Relaxed structures: Fm-3m Ba2MgWO6(111) on P63/mmc WSe2(0001)

2 cells of Ba2MgWO6(111) on 6 of WSe2(0001), with [1-10] along [1-100]; the film is strained by +0.1% and +0.1% in the plane and +0.1% along its normal. The learned potential PET-MAD placed the film on the substrate, for up to three pairs of terminations. DFT then relaxed up to 6 Å on each side of the interface, with the rest of the substrate held and the rest of the film rigid, and the same atoms of each slab alone.

The interface (16 Ba, 8 Mg, 48 O, 48 Se and 32 W atoms), relaxed in r2SCAN+rVV10:
152
Lattice="0 5.7146 0 -9.8979 0 0 0 0 57.6" pbc="T T F"
Se -8.242 0.946 7.189
Se -4.942 0.946 7.189
Se -1.643 0.946 7.189
Se -9.892 3.803 7.189
Se -6.592 3.803 7.189
Se -3.293 3.803 7.189
W -9.894 1.898 8.853
W -6.595 1.898 8.853
W -3.296 1.898 8.853
W -8.245 4.755 8.853
W -4.945 4.755 8.853
W -1.646 4.755 8.853
Se -8.245 0.945 10.513
Se -4.945 0.945 10.513
Se -1.646 0.945 10.513
Se -9.894 3.803 10.513
Se -6.595 3.803 10.513
Se -3.296 3.803 10.513
Se -6.599 1.905 13.829
Se -3.299 1.905 13.829
Se 0 1.905 13.829
Se -8.248 4.762 13.829
Se -4.949 4.762 13.829
Se -1.65 4.762 13.829
W -8.248 0.952 15.495
W -4.949 0.952 15.495
W -1.65 0.952 15.495
W -6.599 3.81 15.495
W -3.299 3.81 15.495
W 0 3.81 15.495
Se -6.599 1.905 17.162
Se -3.299 1.905 17.162
Se 0 1.905 17.162
Se -8.248 4.762 17.162
Se -4.949 4.762 17.162
Se -1.65 4.762 17.162
Se -8.248 0.952 20.371
Se -4.949 0.952 20.371
Se -1.65 0.952 20.371
Se -6.599 3.81 20.371
Se -3.299 3.81 20.371
Se 0 3.81 20.371
W -6.599 1.905 22.037
W -3.299 1.905 22.037
W 0 1.905 22.037
W -8.248 4.762 22.037
W -4.949 4.762 22.037
W -1.65 4.762 22.037
Se -8.248 0.952 23.703
Se -4.949 0.952 23.703
Se -1.65 0.952 23.703
Se -6.599 3.81 23.703
Se -3.299 3.81 23.703
Se 0 3.81 23.703
Se -9.86 1.915 26.989
Se -6.562 1.914 26.987
Se -3.27 1.912 26.985
Se -8.212 4.764 26.984
Se -4.926 4.771 26.981
Se -1.614 4.772 26.984
W -8.205 0.949 28.647
W -1.616 0.962 28.646
W -3.276 3.827 28.641
W -4.921 0.953 28.655
W -9.858 3.825 28.656
W -6.566 3.817 28.661
Se -9.846 1.914 30.308
Se -6.558 1.912 30.327
Se -3.279 1.923 30.307
Se -8.21 4.765 30.334
Se -4.923 4.773 30.332
Se -1.622 4.761 30.312
Mg -1.578 0.983 32.689
O -3.283 0.874 33.444
O -0.84 2.549 33.393
O -0.617 5.271 33.417
Ba -8.061 0.969 33.484
O -5.582 2.324 33.505
O -8.303 3.72 33.464
O -5.695 5.342 33.531
Ba -3.354 3.819 33.569
W -4.912 0.956 34.537
W -9.793 3.831 34.52
O -9.096 2.421 35.647
O -1.518 3.865 35.65
O -6.466 0.996 35.703
O -4.036 2.317 35.698
Ba -6.513 3.817 35.701
O -9.013 5.178 35.657
O -4.082 5.3 35.711
Ba -1.603 0.967 35.836
Mg -8.172 0.963 36.922
Mg -3.23 3.822 36.908
Ba -4.878 0.964 38.082
O -0.013 0.959 38.128
O -2.364 2.332 38.131
O -7.309 2.456 38.133
Ba -9.827 3.821 38.082
O -4.962 3.816 38.128
O -7.313 5.189 38.131
O -2.36 5.313 38.133
W -1.579 0.964 39.249
W -6.528 3.821 39.249
Ba -8.179 0.965 40.415
O -3.143 0.969 40.369
O -0.803 2.331 40.367
O -5.741 2.453 40.364
O -8.092 3.826 40.369
Ba -3.23 3.822 40.415
O -5.752 5.188 40.367
O -0.792 5.311 40.364
Mg -4.878 0.964 41.583
Mg -9.827 3.822 41.583
O -6.612 0.959 42.796
Ba -1.579 0.964 42.75
O -8.963 2.332 42.799
O -4.01 2.456 42.801
Ba -6.528 3.821 42.75
O -1.663 3.816 42.796
O -4.014 5.189 42.799
O -8.959 5.313 42.801
W -8.178 0.964 43.916
W -3.229 3.821 43.916
O -9.742 0.969 45.037
O -7.402 2.331 45.035
O -2.441 2.453 45.032
O -4.793 3.826 45.037
O -2.453 5.188 45.035
O -7.39 5.311 45.032
Ba -4.88 0.965 45.083
Ba -9.829 3.822 45.083
Mg -1.583 0.965 46.27
Mg -6.532 3.822 46.256
Ba -3.209 3.823 47.305
O -8.244 3.823 47.446
Ba -8.188 0.966 47.464
O -3.285 0.965 47.546
O -5.638 2.349 47.52
O -0.766 2.457 47.464
O -0.768 5.183 47.461
O -5.637 5.29 47.528
W -9.79 3.823 48.607
W -4.926 0.966 48.658
Ba -1.416 0.966 49.623
O -9.057 2.472 49.612
O -9.062 5.174 49.614
O -6.442 0.968 49.665
Ba -6.684 3.824 49.741
O -4.113 2.31 49.825
O -1.492 3.818 49.765
O -4.109 5.342 49.826
Mg -3.229 3.825 50.384

The strained slab of Fm-3m Ba2MgWO6(111) alone (16 Ba, 8 Mg, 48 O and 8 W atoms), relaxed in r2SCAN+rVV10:
80
Lattice="0 5.7146 0 -9.8979 0 0 0 0 30.72" pbc="T T F"
Mg -1.574 0.966 6.533
O -0.697 2.474 7.127
O -0.693 5.172 7.124
Ba -8.034 0.968 7.216
O -3.301 0.963 7.182
O -5.639 2.318 7.325
O -8.26 3.819 7.28
Ba -3.372 3.823 7.335
O -5.642 5.328 7.328
W -4.915 0.966 8.328
W -9.774 3.824 8.286
O -9.063 2.436 9.424
O -1.516 3.825 9.4
O -9.062 5.212 9.421
O -6.461 0.968 9.497
O -4.037 2.329 9.483
Ba -6.512 3.824 9.487
O -4.037 5.318 9.485
Ba -1.595 0.968 9.626
Mg -8.168 0.967 10.691
Mg -3.221 3.824 10.677
Ba -4.871 0.967 11.861
O -0.006 0.962 11.906
O -2.358 2.335 11.909
O -7.302 2.459 11.911
Ba -9.82 3.825 11.861
O -4.955 3.82 11.906
O -7.307 5.192 11.909
O -2.353 5.316 11.911
W -1.572 0.967 13.027
W -6.521 3.825 13.027
O -3.136 0.972 14.148
O -0.796 2.334 14.146
O -5.734 2.457 14.143
O -8.085 3.829 14.148
O -5.745 5.191 14.146
O -0.785 5.314 14.143
Ba -8.172 0.968 14.194
Ba -3.224 3.826 14.194
Mg -4.871 0.968 15.361
Mg -9.82 3.825 15.361
Ba -1.572 0.967 16.529
Ba -6.521 3.825 16.529
O -6.605 0.962 16.574
O -8.956 2.335 16.577
O -4.003 2.459 16.579
O -1.656 3.82 16.574
O -4.007 5.192 16.577
O -8.952 5.316 16.579
W -8.171 0.967 17.695
W -3.222 3.825 17.695
O -9.735 0.972 18.816
O -7.395 2.334 18.814
O -2.434 2.457 18.811
O -4.786 3.829 18.816
O -2.446 5.191 18.814
O -7.383 5.314 18.811
Ba -4.873 0.968 18.861
Ba -9.822 3.826 18.861
Mg -1.576 0.968 20.049
Mg -6.525 3.826 20.035
Ba -3.202 3.826 21.083
Ba -8.181 0.969 21.243
O -0.759 2.46 21.243
O -8.237 3.826 21.225
O -0.761 5.186 21.239
O -3.278 0.968 21.324
O -5.631 2.353 21.298
O -5.63 5.293 21.306
W -4.92 0.97 22.437
W -9.783 3.826 22.386
O -6.435 0.971 23.443
Ba -1.409 0.97 23.401
O -9.05 2.475 23.39
O -9.055 5.177 23.393
Ba -6.677 3.827 23.52
O -1.486 3.821 23.544
O -4.106 2.313 23.603
O -4.102 5.345 23.605
Mg -3.222 3.829 24.163
